Relaxed structures from a DFT study of an adlayer of SiF on Co/Si-terminated CoSi(100)

They can include metastable forms and reference structures, such as a clean host or a free molecule. Learned potentials proposed many of the starting structures, and made any amorphous part.

A slab (Co48F18Si66), relaxed in rev-vdW-DF2 with the first 48 atoms held:
132
Lattice="12.4992 0 0 -3.1248 9.3744 0 0 0 25" pbc="T T F"
Co 0 2.219 6
Co 6.25 2.219 6
Co 3.125 5.344 6
Co 9.374 5.344 6
Co 0 8.469 6
Co 6.25 8.469 6
Si 0.983 0 6.055
Si 7.232 0 6.055
Si 4.107 3.125 6.055
Si 10.357 3.125 6.055
Si 0.983 6.25 6.055
Si 7.232 6.25 6.055
Si 4.687 0.58 6.874
Si 10.937 0.58 6.874
Co 2.468 1.562 6.929
Co 8.718 1.562 6.929
Si 1.562 3.704 6.874
Si 7.812 3.704 6.874
Co -0.657 4.687 6.929
Co 5.593 4.687 6.929
Si -1.562 6.829 6.874
Si 4.687 6.829 6.874
Co 2.468 7.812 6.929
Co 8.718 7.812 6.929
Co 4.687 2.468 8.21
Co 10.937 2.468 8.21
Co 1.562 5.593 8.21
Co 7.812 5.593 8.21
Co -1.562 8.718 8.21
Co 4.687 8.718 8.21
Si 0.58 1.562 8.264
Si 6.829 1.562 8.264
Si 3.704 4.687 8.264
Si 9.954 4.687 8.264
Si 0.58 7.812 8.264
Si 6.829 7.812 8.264
Co 5.344 0 9.139
Co 11.594 0 9.139
Si 3.125 0.983 9.084
Si 9.374 0.983 9.084
Co 2.219 3.125 9.139
Co 8.469 3.125 9.139
Si 0 4.107 9.084
Si 6.25 4.107 9.084
Co -0.906 6.25 9.139
Co 5.344 6.25 9.139
Si 3.125 7.232 9.084
Si 9.374 7.232 9.084
Co 0.005 2.213 10.438
Co 6.263 2.211 10.426
Co 3.119 5.331 10.433
Co 9.386 5.337 10.442
Co -0.008 8.453 10.438
Co 6.255 8.463 10.429
Si 0.979 0.017 10.467
Si 7.238 0.006 10.483
Si 4.111 3.129 10.468
Si 10.369 3.123 10.495
Si 0.987 6.239 10.491
Si 7.239 6.257 10.467
Si 4.686 0.557 11.276
Si 10.938 0.586 11.296
Co 2.455 1.578 11.348
Si 1.556 3.706 11.315
Si 7.821 3.701 11.272
Co -0.637 4.71 11.339
Co 5.617 4.682 11.343
Si -1.57 6.837 11.287
Si 4.694 6.828 11.278
Co 2.486 7.803 11.325
Co 8.716 1.591 11.354
Co 8.718 7.826 11.355
Co 4.763 2.424 12.599
Co 7.851 5.529 12.648
Co -1.579 8.688 12.649
Co 4.679 8.687 12.641
Co 10.956 2.45 12.678
Si 3.692 4.737 12.678
Si 10.039 4.674 12.711
Co 1.538 5.548 12.699
Si 0.621 7.746 12.7
Si 6.816 7.766 12.743
Si 0.582 1.55 12.782
Si 6.863 1.522 12.776
Si 3.137 0.881 13.426
Si 9.38 0.879 13.426
Si 6.273 4.011 13.471
Si -0.033 4.084 13.538
Si 3.126 7.148 13.494
Si 9.309 7.181 13.504
Co 5.321 6.191 13.569
Co 2.162 9.32 13.574
Co 8.404 9.317 13.617
Co 2.321 3.066 13.689
Co 8.505 3.141 13.753
Co -0.949 6.341 13.805
Si 4.381 2.886 14.721
Si 8.304 5.208 14.812
Si -1.1 8.409 14.818
Si 5.313 7.653 15.33
Si 3.679 9.342 15.307
Si 1.224 2.286 15.441
Si 10.073 3.132 15.521
Si 4.955 5.026 15.473
Si 7.493 8.46 15.471
Si 1.057 8.879 15.506
Si 11.634 1.295 15.565
Si 7.747 2.062 15.553
Si 2.553 4.389 15.589
Si 10.424 5.572 15.626
Si 0.337 6.347 15.808
Si 2.667 6.701 15.84
F 4.608 1.986 16.037
F 7.327 5.334 16.093
F -2.064 8.567 16.094
Si -0.158 4.067 16.354
F 2.028 1.533 16.616
Si 9.368 0.77 16.671
F 6.946 2.84 16.709
F 8.142 7.705 16.732
F 5.385 7.313 16.95
F 3.375 9.364 16.942
F 5.173 4.825 17.043
F 9.572 3.377 17.114
F 10.144 6.098 17.114
F 0.934 9.231 17.055
F 11.906 1.036 17.195
F 2.674 3.946 17.158
F 0.001 6.87 17.314
F 2.841 6.782 17.439
F -0.263 3.757 17.92
F 9.254 0.563 18.234

A slab (Co48F18Si66), relaxed in rev-vdW-DF2 with the first 48 atoms held:
132
Lattice="12.4992 0 0 -3.1248 9.3744 0 0 0 25" pbc="T T F"
Co 0 2.219 6
Co 6.25 2.219 6
Co 3.125 5.344 6
Co 9.374 5.344 6
Co 0 8.469 6
Co 6.25 8.469 6
Si 0.983 0 6.055
Si 7.232 0 6.055
Si 4.107 3.125 6.055
Si 10.357 3.125 6.055
Si 0.983 6.25 6.055
Si 7.232 6.25 6.055
Si 4.687 0.58 6.874
Si 10.937 0.58 6.874
Co 2.468 1.562 6.929
Co 8.718 1.562 6.929
Si 1.562 3.704 6.874
Si 7.812 3.704 6.874
Co -0.657 4.687 6.929
Co 5.593 4.687 6.929
Si -1.562 6.829 6.874
Si 4.687 6.829 6.874
Co 2.468 7.812 6.929
Co 8.718 7.812 6.929
Co 4.687 2.468 8.21
Co 10.937 2.468 8.21
Co 1.562 5.593 8.21
Co 7.812 5.593 8.21
Co -1.562 8.718 8.21
Co 4.687 8.718 8.21
Si 0.58 1.562 8.264
Si 6.829 1.562 8.264
Si 3.704 4.687 8.264
Si 9.954 4.687 8.264
Si 0.58 7.812 8.264
Si 6.829 7.812 8.264
Co 5.344 0 9.139
Co 11.594 0 9.139
Si 3.125 0.983 9.084
Si 9.374 0.983 9.084
Co 2.219 3.125 9.139
Co 8.469 3.125 9.139
Si 0 4.107 9.084
Si 6.25 4.107 9.084
Co -0.906 6.25 9.139
Co 5.344 6.25 9.139
Si 3.125 7.232 9.084
Si 9.374 7.232 9.084
Co 0.014 2.226 10.432
Co 6.259 2.212 10.422
Co 3.127 5.335 10.442
Co 9.384 5.333 10.436
Co -0.003 8.45 10.44
Co 6.251 8.458 10.436
Si 0.985 0.018 10.46
Si 4.11 3.133 10.468
Si 10.371 3.142 10.488
Si 0.985 6.237 10.497
Si 7.239 6.247 10.477
Si 4.109 9.367 10.481
Si 4.68 0.551 11.273
Si 10.95 0.598 11.27
Co 8.728 1.57 11.318
Si 1.561 3.713 11.314
Si 7.825 3.691 11.278
Si -1.569 6.833 11.284
Si 4.698 6.828 11.286
Co 2.489 7.804 11.336
Co 8.736 7.82 11.341
Co 2.455 1.585 11.358
Co -0.659 4.724 11.376
Co 5.599 4.687 11.369
Co 4.753 2.401 12.591
Co 10.969 2.462 12.64
Co 7.867 5.548 12.642
Co -1.566 8.695 12.641
Si 6.853 1.472 12.736
Si 3.707 4.756 12.712
Co 1.555 5.552 12.693
Si 0.625 7.752 12.703
Si 6.824 7.853 12.68
Co 4.672 8.651 12.675
Si 0.587 1.556 12.766
Si 9.983 4.651 12.791
Si 3.121 0.9 13.443
Si 9.387 0.886 13.4
Si 6.33 3.947 13.444
Si -0.006 4.074 13.534
Si 3.104 7.157 13.544
Si 9.353 7.172 13.475
Co 8.447 3.017 13.591
Co 2.158 9.303 13.612
Co 8.406 9.367 13.603
Co 2.316 3.092 13.737
Co 5.434 6.21 13.728
Co -0.945 6.333 13.783
Si 4.386 2.891 14.7
Si 7.493 6.122 14.77
Si -1.183 8.443 14.792
Si 7.63 2.102 15.431
Si 1.107 2.325 15.435
Si 5.329 7.737 15.38
Si 3.596 9.326 15.371
Si 11.495 1.407 15.503
Si 9.881 3.102 15.491
Si 4.911 4.987 15.511
Si 7.788 8.326 15.546
Si 0.93 9.148 15.538
Si -1.636 5.186 15.575
Si 0.331 6.714 15.741
Si 2.546 4.276 15.77
Si 2.641 6.606 15.874
F 4.558 1.929 16.015
F 7.72 5.156 16.035
F -2.133 8.576 16.084
Si 9.213 0.593 16.425
F 1.904 1.516 16.592
F 6.914 2.787 16.694
Si 0.188 4.187 16.679
F 10.004 6.006 16.665
F 5.405 4.845 17.015
F 5.41 7.276 16.957
F 3.235 9.353 16.978
F 9.553 3.253 17.123
F 8.175 7.989 17.075
F 0.782 9.303 17.12
F 11.736 1.223 17.155
F 2.98 3.777 17.266
F -0.149 6.924 17.292
F 2.838 6.761 17.469
F 9.036 0.419 17.989
F 0.151 4.011 18.257

A slab (Co48F18Si66), relaxed in rev-vdW-DF2 with the first 48 atoms held:
132
Lattice="12.4992 0 0 -3.1248 9.3744 0 0 0 25" pbc="T T F"
Co 0 2.219 6
Co 6.25 2.219 6
Co 3.125 5.344 6
Co 9.374 5.344 6
Co 0 8.469 6
Co 6.25 8.469 6
Si 0.983 0 6.055
Si 7.232 0 6.055
Si 4.107 3.125 6.055
Si 10.357 3.125 6.055
Si 0.983 6.25 6.055
Si 7.232 6.25 6.055
Si 4.687 0.58 6.874
Si 10.937 0.58 6.874
Co 2.468 1.562 6.929
Co 8.718 1.562 6.929
Si 1.562 3.704 6.874
Si 7.812 3.704 6.874
Co -0.657 4.687 6.929
Co 5.593 4.687 6.929
Si -1.562 6.829 6.874
Si 4.687 6.829 6.874
Co 2.468 7.812 6.929
Co 8.718 7.812 6.929
Co 4.687 2.468 8.21
Co 10.937 2.468 8.21
Co 1.562 5.593 8.21
Co 7.812 5.593 8.21
Co -1.562 8.718 8.21
Co 4.687 8.718 8.21
Si 0.58 1.562 8.264
Si 6.829 1.562 8.264
Si 3.704 4.687 8.264
Si 9.954 4.687 8.264
Si 0.58 7.812 8.264
Si 6.829 7.812 8.264
Co 5.344 0 9.139
Co 11.594 0 9.139
Si 3.125 0.983 9.084
Si 9.374 0.983 9.084
Co 2.219 3.125 9.139
Co 8.469 3.125 9.139
Si 0 4.107 9.084
Si 6.25 4.107 9.084
Co -0.906 6.25 9.139
Co 5.344 6.25 9.139
Si 3.125 7.232 9.084
Si 9.374 7.232 9.084
Co 0.014 2.223 10.432
Co 6.253 2.21 10.426
Co 3.126 5.333 10.444
Co 9.385 5.332 10.437
Co -0.003 8.453 10.444
Co 6.25 8.458 10.438
Si 0.986 0.015 10.468
Si 4.11 3.131 10.474
Si 10.368 3.141 10.484
Si 0.983 6.237 10.494
Si 7.242 6.246 10.478
Si 4.109 9.369 10.48
Si 4.677 0.566 11.277
Si 10.953 0.595 11.265
Co 8.723 1.568 11.315
Si 1.56 3.709 11.306
Si 7.82 3.691 11.28
Si -1.569 6.833 11.282
Si 4.701 6.829 11.286
Co 2.49 7.812 11.318
Co 8.743 7.816 11.346
Co 2.457 1.583 11.363
Co -0.662 4.722 11.373
Co 5.603 4.688 11.365
Co 4.743 2.418 12.621
Co 10.968 2.457 12.631
Co 7.873 5.546 12.649
Si 6.846 1.48 12.736
Si 3.71 4.736 12.709
Co 1.554 5.541 12.69
Si 0.631 7.753 12.694
Si 6.829 7.849 12.674
Co -1.562 8.679 12.665
Co 4.677 8.657 12.687
Si 0.591 1.545 12.773
Si 9.984 4.646 12.79
Si 9.389 0.89 13.388
Si 3.125 0.89 13.455
Si -0.008 4.036 13.507
Si 6.319 3.956 13.451
Si 3.096 7.152 13.473
Si 9.357 7.172 13.496
Co 8.443 3.01 13.59
Co 2.157 9.318 13.606
Co 8.401 9.371 13.6
Co 5.438 6.209 13.714
Co 2.287 3.1 13.764
Co -0.904 6.292 13.8
Si 4.346 2.909 14.752
Si 7.474 6.125 14.775
Si -1.11 8.369 14.819
Si 7.629 2.134 15.449
Si 5.351 7.753 15.382
Si 3.6 9.368 15.406
Si 11.541 1.424 15.461
Si 1.186 2.279 15.511
Si 9.892 3.105 15.471
Si 4.786 5.046 15.511
Si 7.803 8.334 15.535
Si 1.027 8.902 15.538
Si -1.679 5.204 15.596
Si 2.363 4.457 15.674
Si 0.512 6.432 15.669
Si 2.856 6.831 15.904
F 4.541 1.986 16.064
F 7.717 5.188 16.055
F -2.062 8.549 16.101
Si 9.237 0.627 16.46
F 1.973 1.509 16.686
F 6.925 2.849 16.698
Si 0.08 4.07 16.697
F 10.03 6.029 16.726
F 6.45 0.084 17.036
F 5.33 4.887 17
F 5.487 7.327 16.973
F 11.72 1.207 17.129
F 9.572 3.241 17.116
F 8.219 8.002 17.055
F 0.87 9.214 17.096
F 2.793 3.992 17.198
F 0.048 6.738 17.223
F 2.878 6.811 17.517
F 9.104 0.458 18.028
F 0.066 3.947 18.278
